Relaxed crystal structures

Li2O2 (P63/mmc), relaxed in r2SCAN+U+rVV10:
{"group": "P6_3/mmc", "cell": {"a": 3.101, "c": 7.562}, "sites": [["Li", "2a", 0, 0, 0], ["Li", "2c", "1/3", "2/3", 0.25], ["O", "4f", "1/3", "2/3", 0.6489]]}

TiGeO4 (Cmmm), relaxed in r2SCAN+U+rVV10:
{"group": "Cmmm", "cell": {"a": 6.358, "b": 6.403, "c": 2.9}, "sites": [["Ti", "2a", 0, 0, 0], ["Ge", "2c", 0.5, 0, 0.5], ["O", "4h", 0.2007, 0, 0.5], ["O", "4i", 0, 0.3097, 0]]}

Ca2PN3 (Cmce), relaxed in r2SCAN+U+rVV10:
{"group": "Cmce", "cell": {"a": 5.175, "b": 10.264, "c": 11.224}, "sites": [["Ca", "8f", 0, 0.0522, 0.1426], ["Ca", "8f", 0, 0.1375, 0.5741], ["P", "8f", 0, 0.2447, 0.3351], ["N", "8e", 0.25, 0.2894, 0.25], ["N", "8f", 0, 0.0884, 0.3597], ["N", "8f", 0, 0.1601, 0.9503]]}

Mg3V2O8 (Cmce), relaxed in r2SCAN+U+rVV10:
{"group": "Cmce", "cell": {"a": 6.01, "b": 11.408, "c": 8.266}, "sites": [["Mg", "4a", 0, 0, 0], ["Mg", "8e", 0.25, 0.1356, 0.25], ["V", "8f", 0, 0.1205, 0.6198], ["O", "8f", 0, 0.0027, 0.2461], ["O", "8f", 0, 0.2481, 0.7279], ["O", "16g", 0.2298, 0.118, 0.501]]}

Na2SO3 (P-3), relaxed in r2SCAN+U+rVV10:
{"group": "P-3", "cell": {"a": 5.426, "c": 5.987}, "sites": [["Na", "1a", 0, 0, 0], ["Na", "1b", 0, 0, 0.5], ["Na", "2d", "1/3", "2/3", 0.1587], ["S", "2d", "1/3", "2/3", 0.6618], ["O", "6g", 0.1205, 0.3799, 0.7662]]}
